Relaxed structures: F-43m ScPtSb(110) on Fm-3m KBr(100)

3 cells of ScPtSb(110) on 4 of KBr(100), with [001] along [001]; the film is strained by +3.3% and −2.6% in the plane and −0.4% along its normal. The learned potential PET-MAD placed the film on the substrate, for up to three pairs of terminations. DFT then relaxed up to 6 Å on each side of the interface, with the rest of the substrate held and the rest of the film rigid, and the same atoms of each slab alone.

The interface (24 Br, 24 K, 30 Pt, 30 Sb and 30 Sc atoms), relaxed in r2SCAN+rVV10:
138
Lattice="4.6282 4.6282 0 -9.2563 9.2563 0 0 0 53.76" pbc="T T F"
K -2.313 2.314 6.802
K 2.315 2.314 6.802
Br 0 4.626 6.786
K -6.941 6.942 6.802
K -2.313 6.942 6.802
Br -4.628 9.254 6.786
Br 0 9.254 6.786
Br -4.628 13.882 6.786
Br 2.309 2.313 10.067
K -4.617 4.636 10.056
K 0.012 4.636 10.056
Br -2.319 6.941 10.067
Br 2.309 6.941 10.067
K -9.245 9.264 10.056
K -4.617 9.264 10.056
Br -2.319 11.569 10.067
Br 0 0 13.337
K -2.314 2.314 13.337
K 2.314 2.314 13.337
Br -4.628 4.628 13.337
Br 0 4.628 13.337
K -6.942 6.942 13.337
K -2.314 6.942 13.337
Br -4.628 9.256 13.337
K 0 0 16.61
Br -2.314 2.314 16.61
Br 2.314 2.314 16.61
K -4.628 4.628 16.61
K 0 4.628 16.61
Br -6.942 6.942 16.61
Br -2.314 6.942 16.61
K -4.628 9.256 16.61
K 2.276 2.343 19.804
K -2.329 6.951 19.8
K -2.284 2.381 19.877
Br 4.6 4.64 19.936
K -6.914 7.011 19.926
Br -4.606 9.326 19.894
Br -0.025 9.268 19.934
Br 0.024 4.7 19.968
Br 2.204 2.288 22.889
Br -2.428 6.929 22.883
K -4.572 9.402 23.229
K -0.182 9.267 23.27
K -4.708 13.787 23.279
K 0.112 4.841 23.724
Br -6.837 7.137 23.81
Br -2.113 2.615 24.455
Sb 1.772 3.408 26.604
Sb -1.353 6.529 26.602
Sc -6.689 7.326 26.62
Sb -4.369 9.65 26.652
Sc -0.554 1.241 26.804
Sc -3.52 4.206 26.81
Pt -1.591 9.28 26.888
Pt -4.733 12.428 26.886
Pt 1.38 6.142 27.006
Sb -5.095 5.86 28.934
Sc -2.782 8.138 28.913
Pt -5.513 8.504 28.946
Sb -8.157 8.923 28.933
Sc -5.879 11.235 28.912
Pt 0.652 2.321 28.988
Sb -2.023 2.737 29.018
Sc 0.276 5.037 28.98
Pt -2.44 5.413 28.989
Sc -0.468 1.194 31.191
Sb 1.837 3.499 31.18
Sc -3.567 4.293 31.192
Pt 1.453 6.215 31.213
Sb -1.262 6.599 31.18
Sc -6.64 7.378 31.168
Pt -1.628 9.313 31.17
Sb -4.346 9.672 31.158
Pt -4.705 12.39 31.17
Pt 0.689 2.366 33.406
Sb -2.025 2.736 33.405
Sc 0.305 5.069 33.406
Pt -2.397 5.451 33.406
Sb -5.111 5.822 33.405
Sc -2.78 8.155 33.406
Pt -5.482 8.537 33.406
Sb -8.196 8.907 33.405
Sc -5.866 11.24 33.406
Sc -0.466 1.212 35.638
Sb 1.832 3.507 35.637
Sc -3.551 4.298 35.638
Pt 1.46 6.223 35.638
Sb -1.254 6.593 35.637
Sc -6.637 7.383 35.638
Pt -1.625 9.308 35.638
Sb -4.339 9.678 35.637
Pt -4.711 12.394 35.638
Pt 0.689 2.366 37.87
Sb -2.025 2.736 37.868
Sc 0.305 5.069 37.869
Pt -2.397 5.451 37.87
Sb -5.111 5.822 37.868
Sc -2.78 8.155 37.869
Pt -5.482 8.537 37.87
Sb -8.196 8.907 37.868
Sc -5.866 11.24 37.869
Sc -0.466 1.212 40.101
Sb 1.832 3.507 40.1
Sc -3.551 4.298 40.101
Pt 1.46 6.223 40.101
Sb -1.254 6.593 40.1
Sc -6.637 7.383 40.101
Pt -1.625 9.308 40.101
Sb -4.339 9.678 40.1
Pt -4.711 12.394 40.101
Pt 0.689 2.366 42.333
Sb -2.025 2.736 42.332
Sc 0.305 5.069 42.333
Pt -2.397 5.451 42.333
Sb -5.111 5.822 42.332
Sc -2.78 8.155 42.333
Pt -5.482 8.537 42.333
Sb -8.196 8.907 42.332
Sc -5.866 11.24 42.333
Sb 1.848 3.525 44.545
Sb -1.238 6.61 44.545
Sb -4.323 9.696 44.545
Sc -0.481 1.198 44.578
Sc -3.566 4.283 44.578
Pt 1.449 6.215 44.567
Sc -6.652 7.369 44.578
Pt -1.637 9.3 44.567
Pt -4.722 12.386 44.567
Pt 0.648 2.323 46.599
Pt -2.437 5.409 46.599
Pt -5.522 8.494 46.599
Sc 0.257 5.021 46.709
Sc -2.829 8.106 46.709
Sc -5.914 11.191 46.709
Sb -2.076 2.681 46.972
Sb -5.162 5.766 46.972
Sb -8.247 8.852 46.972

The strained slab of F-43m ScPtSb(110) alone (30 Pt, 30 Sb and 30 Sc atoms), relaxed in r2SCAN+rVV10:
90
Lattice="4.6282 4.6282 0 -9.2563 9.2563 0 0 0 33.6" pbc="T T F"
Sb 1.767 3.448 6.6
Sb -1.319 6.533 6.6
Sb -4.404 9.618 6.6
Sc -0.514 1.167 6.841
Sc -3.599 4.253 6.841
Sc -6.685 7.338 6.841
Pt 1.435 6.202 6.981
Pt -1.65 9.287 6.981
Pt -4.736 12.373 6.981
Pt 0.655 2.336 9.014
Sb -2.005 2.762 9.011
Sc 0.29 5.057 8.966
Pt -2.431 5.422 9.014
Sb -5.09 5.848 9.011
Sc -2.796 8.142 8.966
Pt -5.516 8.507 9.014
Sb -8.176 8.933 9.011
Sc -5.881 11.228 8.966
Sc -0.469 1.213 11.227
Sb 1.833 3.515 11.212
Sc -3.554 4.298 11.227
Pt 1.461 6.229 11.228
Sb -1.253 6.6 11.212
Sc -6.64 7.383 11.227
Pt -1.624 9.314 11.228
Sb -4.338 9.685 11.212
Pt -4.709 12.4 11.228
Pt 0.693 2.375 13.449
Sb -2.021 2.745 13.447
Sc 0.309 5.078 13.448
Pt -2.393 5.46 13.449
Sb -5.107 5.83 13.447
Sc -2.776 8.163 13.448
Pt -5.478 8.546 13.449
Sb -8.192 8.916 13.447
Sc -5.862 11.249 13.448
Sc -0.462 1.221 15.68
Sb 1.836 3.516 15.679
Sc -3.548 4.307 15.68
Pt 1.464 6.231 15.68
Sb -1.25 6.602 15.679
Sc -6.633 7.392 15.68
Pt -1.622 9.317 15.68
Sb -4.335 9.687 15.679
Pt -4.707 12.402 15.68
Pt 0.693 2.375 17.912
Sb -2.021 2.745 17.911
Sc 0.309 5.078 17.911
Pt -2.393 5.46 17.912
Sb -5.107 5.83 17.911
Sc -2.776 8.163 17.911
Pt -5.478 8.546 17.912
Sb -8.192 8.916 17.911
Sc -5.862 11.249 17.911
Sc -0.462 1.221 20.143
Sb 1.836 3.516 20.142
Sc -3.548 4.307 20.143
Pt 1.464 6.231 20.144
Sb -1.25 6.602 20.142
Sc -6.633 7.392 20.143
Pt -1.622 9.317 20.144
Sb -4.335 9.687 20.142
Pt -4.707 12.402 20.144
Pt 0.693 2.375 22.375
Sb -2.021 2.745 22.374
Sc 0.309 5.078 22.375
Pt -2.393 5.46 22.375
Sb -5.107 5.83 22.374
Sc -2.776 8.163 22.375
Pt -5.478 8.546 22.375
Sb -8.192 8.916 22.374
Sc -5.862 11.249 22.375
Sc -0.477 1.206 24.62
Sb 1.851 3.533 24.588
Sc -3.563 4.292 24.62
Pt 1.453 6.223 24.609
Sb -1.234 6.619 24.588
Sc -6.648 7.377 24.62
Pt -1.633 9.309 24.609
Sb -4.319 9.704 24.588
Pt -4.718 12.394 24.609
Pt 0.652 2.332 26.641
Pt -2.433 5.417 26.641
Pt -5.519 8.503 26.641
Sc 0.261 5.029 26.751
Sc -2.825 8.115 26.751
Sc -5.91 11.2 26.751
Sb -2.072 2.689 27.014
Sb -5.158 5.775 27.014
Sb -8.243 8.86 27.014
